Relaxed structures from a DFT study of these cases:
- Br in place of one Cu atom 1.8 Å below the Cu(100) surface
- Br in place of one Cu atom 3.6 Å below the Cu(100) surface
- Br in place of one Cu atom 5.4 Å below the Cu(100) surface

They can include metastable forms, forms that only their symmetry keeps from distorting, and reference structures, such as a clean host or a free molecule. Many lattices were held, and may come from another functional. Learned potentials proposed many of the starting structures, and made any amorphous part.

A slab (1 Br and 62 Cu atoms), relaxed in rev-vdW-DF2 with the first 18 atoms held:
63
Lattice="7.6515 0 0 0 7.6515 0 0 0 24.3" pbc="T T F"
Cu 1.275 1.275 5.5
Cu 3.826 1.275 5.5
Cu 6.376 1.275 5.5
Cu 1.275 3.826 5.5
Cu 3.826 3.826 5.5
Cu 6.376 3.826 5.5
Cu 1.275 6.376 5.5
Cu 3.826 6.376 5.5
Cu 6.376 6.376 5.5
Cu 0 0 7.303
Cu 2.55 0 7.303
Cu 5.101 0 7.303
Cu 0 2.55 7.303
Cu 2.55 2.55 7.303
Cu 5.101 2.55 7.303
Cu 0 5.101 7.303
Cu 2.55 5.101 7.303
Cu 5.101 5.101 7.303
Cu 1.274 1.273 9.11
Cu 3.826 1.275 9.107
Cu 6.375 1.277 9.11
Cu 1.276 3.825 9.112
Cu 3.828 3.827 9.111
Cu 6.373 3.826 9.11
Cu 1.275 6.378 9.109
Cu 3.823 6.376 9.111
Cu 6.377 6.374 9.105
Cu 2.55 0.001 10.921
Cu 5.098 2.549 10.921
Cu 0.003 2.554 10.922
Cu 2.547 2.552 10.91
Cu 0.004 5.097 10.915
Cu 2.545 5.098 10.922
Cu 5.102 5.104 10.915
Cu 5.102 7.65 10.918
Cu 7.648 7.649 10.915
Cu 1.268 1.274 12.719
Cu 3.82 1.278 12.72
Cu 6.376 1.276 12.723
Cu 3.826 3.83 12.718
Cu 6.374 3.826 12.72
Cu 1.273 6.376 12.722
Cu 3.823 6.373 12.723
Cu 6.379 6.37 12.727
Cu 1.279 3.82 12.751
Cu 2.556 0 14.53
Cu 2.56 2.538 14.526
Cu 5.099 2.54 14.53
Cu 7.626 2.532 14.543
Cu 2.567 5.122 14.544
Cu 5.12 5.128 14.535
Cu 7.634 5.113 14.54
Cu 5.103 7.646 14.506
Cu 7.619 7.628 14.536
Cu 1.259 1.27 16.255
Cu 3.774 1.323 16.322
Cu 6.394 1.257 16.328
Cu 1.278 3.82 16.263
Cu 3.829 3.839 16.256
Cu 6.373 3.823 16.252
Cu 1.273 6.376 16.251
Cu 3.842 6.354 16.328
Br 5.045 0.053 18.051

A slab (1 Br and 62 Cu atoms), relaxed in rev-vdW-DF2 with the first 18 atoms held:
63
Lattice="7.6515 0 0 0 7.6515 0 0 0 24.3" pbc="T T F"
Cu 1.275 1.275 5.5
Cu 3.826 1.275 5.5
Cu 6.376 1.275 5.5
Cu 1.275 3.826 5.5
Cu 3.826 3.826 5.5
Cu 6.376 3.826 5.5
Cu 1.275 6.376 5.5
Cu 3.826 6.376 5.5
Cu 6.376 6.376 5.5
Cu 0 0 7.303
Cu 2.55 0 7.303
Cu 5.101 0 7.303
Cu 0 2.55 7.303
Cu 2.55 2.55 7.303
Cu 5.101 2.55 7.303
Cu 0 5.101 7.303
Cu 2.55 5.101 7.303
Cu 5.101 5.101 7.303
Cu 1.272 1.273 9.108
Cu 3.825 1.275 9.109
Cu 6.378 1.275 9.107
Cu 1.274 3.826 9.105
Cu 3.827 3.829 9.108
Cu 6.376 3.824 9.108
Cu 1.276 6.376 9.108
Cu 3.826 6.374 9.108
Cu 6.375 6.377 9.103
Cu 2.554 0.002 10.917
Cu 5.098 0.004 10.911
Cu 0.002 2.549 10.916
Cu 2.552 2.547 10.905
Cu 5.098 2.545 10.916
Cu 2.549 5.099 10.915
Cu 5.105 5.103 10.909
Cu 7.65 5.102 10.913
Cu 7.649 7.647 10.911
Cu 1.274 1.269 12.71
Cu 3.82 1.279 12.743
Cu 6.377 1.273 12.713
Cu 1.278 3.821 12.711
Cu 3.831 3.826 12.707
Cu 6.374 3.823 12.714
Cu 1.277 6.375 12.716
Cu 3.826 6.373 12.711
Cu 6.371 6.378 12.719
Cu 2.537 2.561 14.513
Cu 5.121 2.565 14.53
Cu 7.651 2.557 14.518
Cu 2.541 5.099 14.519
Cu 5.128 5.118 14.523
Cu 7.646 5.104 14.498
Cu 2.535 7.628 14.53
Cu 5.115 7.635 14.525
Cu 7.631 7.621 14.524
Cu 1.272 1.262 16.241
Cu 3.821 1.278 16.248
Cu 6.376 1.272 16.236
Cu 3.835 3.828 16.241
Cu 3.83 6.373 16.237
Cu 1.32 3.776 16.307
Cu 6.348 3.837 16.313
Cu 1.266 6.401 16.314
Br 0.044 5.054 18.025

A slab (1 Br and 62 Cu atoms), relaxed in rev-vdW-DF2 with the first 18 atoms held:
63
Lattice="7.6515 0 0 0 7.6515 0 0 0 24.3" pbc="T T F"
Cu 1.275 1.275 5.5
Cu 3.826 1.275 5.5
Cu 6.376 1.275 5.5
Cu 1.275 3.826 5.5
Cu 3.826 3.826 5.5
Cu 6.376 3.826 5.5
Cu 1.275 6.376 5.5
Cu 3.826 6.376 5.5
Cu 6.376 6.376 5.5
Cu 0 0 7.303
Cu 2.55 0 7.303
Cu 5.101 0 7.303
Cu 0 2.55 7.303
Cu 2.55 2.55 7.303
Cu 5.101 2.55 7.303
Cu 0 5.101 7.303
Cu 2.55 5.101 7.303
Cu 5.101 5.101 7.303
Cu 1.276 1.276 9.116
Cu 3.826 1.274 9.118
Cu 6.376 1.276 9.116
Cu 1.274 3.826 9.118
Cu 3.826 3.826 9.11
Cu 6.378 3.826 9.118
Cu 1.276 6.376 9.116
Cu 3.826 6.378 9.118
Cu 6.376 6.376 9.116
Cu 0.001 0 10.935
Cu 2.555 0 10.932
Cu 5.098 0 10.933
Cu 0.001 2.554 10.933
Cu 2.559 2.558 10.925
Cu 5.094 2.558 10.926
Cu 0.001 5.097 10.933
Cu 2.559 5.093 10.925
Cu 5.094 5.093 10.925
Cu 1.318 1.316 12.707
Cu 6.337 1.316 12.708
Cu 1.318 6.335 12.707
Cu 6.337 6.335 12.708
Cu 3.827 1.279 12.771
Cu 1.281 3.826 12.77
Cu 3.827 3.826 12.764
Cu 6.374 3.826 12.77
Cu 3.827 6.373 12.77
Cu 2.61 -0.001 14.612
Cu 5.043 -0.001 14.611
Cu 0.003 2.61 14.61
Cu 2.561 2.558 14.605
Cu 5.096 2.558 14.605
Cu 0.003 5.043 14.611
Cu 2.561 5.093 14.605
Cu 5.096 5.092 14.605
Br 0.001 0.002 14.672
Cu 3.827 1.278 16.396
Cu 1.284 3.826 16.395
Cu 3.83 3.825 16.385
Cu 6.379 3.825 16.395
Cu 3.829 6.371 16.395
Cu 1.37 1.372 16.509
Cu 6.283 1.37 16.511
Cu 1.371 6.281 16.508
Cu 6.285 6.282 16.509

A slab (1 Br and 62 Cu atoms), relaxed in rev-vdW-DF2 with the first 18 atoms held:
63
Lattice="7.6515 0 0 0 7.6515 0 0 0 24.3" pbc="T T F"
Cu 1.275 1.275 5.5
Cu 3.826 1.275 5.5
Cu 6.376 1.275 5.5
Cu 1.275 3.826 5.5
Cu 3.826 3.826 5.5
Cu 6.376 3.826 5.5
Cu 1.275 6.376 5.5
Cu 3.826 6.376 5.5
Cu 6.376 6.376 5.5
Cu 0 0 7.303
Cu 2.55 0 7.303
Cu 5.101 0 7.303
Cu 0 2.55 7.303
Cu 2.55 2.55 7.303
Cu 5.101 2.55 7.303
Cu 0 5.101 7.303
Cu 2.55 5.101 7.303
Cu 5.101 5.101 7.303
Cu 1.277 1.277 9.106
Cu 3.826 1.274 9.111
Cu 6.375 1.277 9.106
Cu 1.274 3.826 9.111
Cu 3.826 3.826 9.11
Cu 6.377 3.826 9.111
Cu 1.277 6.375 9.106
Cu 3.826 6.377 9.111
Cu 6.375 6.375 9.106
Cu 0 0 10.918
Cu 2.544 0 10.917
Cu 5.108 0 10.917
Cu 0 2.544 10.917
Cu 2.552 2.552 10.916
Cu 5.1 2.552 10.916
Cu 0 5.108 10.917
Cu 2.552 5.1 10.916
Cu 5.1 5.1 10.916
Cu 1.261 1.261 12.726
Cu 3.826 1.269 12.709
Cu 6.391 1.261 12.726
Cu 1.269 3.826 12.709
Cu 3.826 3.826 12.741
Cu 6.383 3.826 12.708
Cu 1.261 6.391 12.726
Cu 3.826 6.383 12.709
Cu 6.391 6.391 12.726
Cu 2.507 0 14.499
Cu 5.145 0 14.499
Cu 0 2.507 14.499
Cu 2.534 2.534 14.505
Cu 5.118 2.534 14.505
Cu 0 5.145 14.499
Cu 2.534 5.118 14.505
Cu 5.118 5.118 14.504
Cu 3.826 1.265 16.22
Cu 1.265 3.826 16.22
Cu 3.826 3.826 16.237
Cu 6.387 3.826 16.22
Cu 3.826 6.387 16.22
Cu 1.305 1.305 16.27
Cu 6.346 1.306 16.27
Cu 1.306 6.346 16.27
Cu 6.346 6.347 16.27
Br 0 0 18.034

A slab (1 Br and 62 Cu atoms), relaxed in rev-vdW-DF2 with the first 18 atoms held:
63
Lattice="7.6515 0 0 0 7.6515 0 0 0 24.3" pbc="T T F"
Cu 1.275 1.275 5.5
Cu 3.826 1.275 5.5
Cu 6.376 1.275 5.5
Cu 1.275 3.826 5.5
Cu 3.826 3.826 5.5
Cu 6.376 3.826 5.5
Cu 1.275 6.376 5.5
Cu 3.826 6.376 5.5
Cu 6.376 6.376 5.5
Cu 0 0 7.303
Cu 2.55 0 7.303
Cu 5.101 0 7.303
Cu 0 2.55 7.303
Cu 2.55 2.55 7.303
Cu 5.101 2.55 7.303
Cu 0 5.101 7.303
Cu 2.55 5.101 7.303
Cu 5.101 5.101 7.303
Cu 1.277 1.277 9.116
Cu 3.834 1.277 9.114
Cu 6.37 1.277 9.114
Cu 1.277 3.834 9.114
Cu 3.839 3.839 9.11
Cu 6.366 3.838 9.11
Cu 1.276 6.371 9.114
Cu 3.838 6.366 9.11
Cu 6.366 6.366 9.11
Cu 2.609 2.61 10.883
Cu 7.598 2.61 10.883
Cu 2.609 7.599 10.883
Cu 7.598 7.598 10.882
Cu 5.103 2.557 10.957
Cu 2.556 5.104 10.957
Cu 5.102 5.103 10.95
Cu 7.647 5.104 10.956
Cu 5.103 7.648 10.956
Br 1.275 1.275 12.719
Cu 3.893 1.279 12.813
Cu 6.309 1.279 12.813
Cu 3.837 3.838 12.798
Cu 6.368 3.838 12.798
Cu 1.278 3.894 12.813
Cu 1.278 6.31 12.813
Cu 3.838 6.369 12.798
Cu 6.369 6.37 12.799
Cu 5.104 2.567 14.649
Cu 2.566 5.105 14.65
Cu 5.103 5.104 14.644
Cu 7.638 5.105 14.65
Cu 5.104 7.639 14.65
Cu 2.6 2.601 14.714
Cu 7.607 2.601 14.715
Cu 2.6 7.609 14.715
Cu 7.608 7.609 14.716
Cu 1.278 1.28 16.391
Cu 3.849 1.279 16.422
Cu 6.36 1.279 16.423
Cu 1.278 3.85 16.422
Cu 3.845 3.846 16.447
Cu 6.362 3.846 16.448
Cu 1.277 6.361 16.423
Cu 3.845 6.364 16.449
Cu 6.362 6.364 16.449

A slab (1 Br and 62 Cu atoms), relaxed in rev-vdW-DF2 with the first 18 atoms held:
63
Lattice="7.6515 0 0 0 7.6515 0 0 0 24.3" pbc="T T F"
Cu 1.275 1.275 5.5
Cu 3.826 1.275 5.5
Cu 6.376 1.275 5.5
Cu 1.275 3.826 5.5
Cu 3.826 3.826 5.5
Cu 6.376 3.826 5.5
Cu 1.275 6.376 5.5
Cu 3.826 6.376 5.5
Cu 6.376 6.376 5.5
Cu 0 0 7.303
Cu 2.55 0 7.303
Cu 5.101 0 7.303
Cu 0 2.55 7.303
Cu 2.55 2.55 7.303
Cu 5.101 2.55 7.303
Cu 0 5.101 7.303
Cu 2.55 5.101 7.303
Cu 5.101 5.101 7.303
Cu 1.322 1.322 9.081
Cu 3.826 1.277 9.148
Cu 6.329 1.323 9.081
Cu 1.276 3.826 9.148
Cu 3.825 3.826 9.147
Cu 6.375 3.826 9.148
Cu 1.322 6.33 9.081
Cu 6.329 6.33 9.081
Cu 3.825 6.376 9.148
Cu 2.614 0.001 10.999
Cu 5.035 0.001 11
Br 7.65 0.002 11.006
Cu 0 2.617 11
Cu 2.56 2.561 10.998
Cu 5.09 2.562 10.998
Cu -0.001 5.038 10.999
Cu 2.56 5.092 10.998
Cu 5.09 5.092 10.998
Cu 3.824 1.279 12.849
Cu 1.277 3.828 12.849
Cu 3.825 3.827 12.845
Cu 6.373 3.827 12.849
Cu 3.824 6.375 12.849
Cu 1.325 1.328 12.917
Cu 6.323 1.328 12.917
Cu 1.325 6.327 12.916
Cu 6.323 6.327 12.917
Cu 2.551 0.002 14.691
Cu 5.097 0.002 14.691
Cu 7.65 0.002 14.69
Cu 2.561 2.565 14.701
Cu 5.087 2.564 14.701
Cu 7.65 2.555 14.691
Cu 2.561 5.091 14.701
Cu 5.087 5.091 14.701
Cu 7.65 5.101 14.691
Cu 1.276 1.279 16.449
Cu 6.373 1.279 16.449
Cu 1.276 6.376 16.449
Cu 6.373 6.376 16.449
Cu 3.824 1.274 16.45
Cu 1.271 3.828 16.45
Cu 3.824 3.828 16.467
Cu 6.378 3.828 16.45
Cu 3.824 6.381 16.45
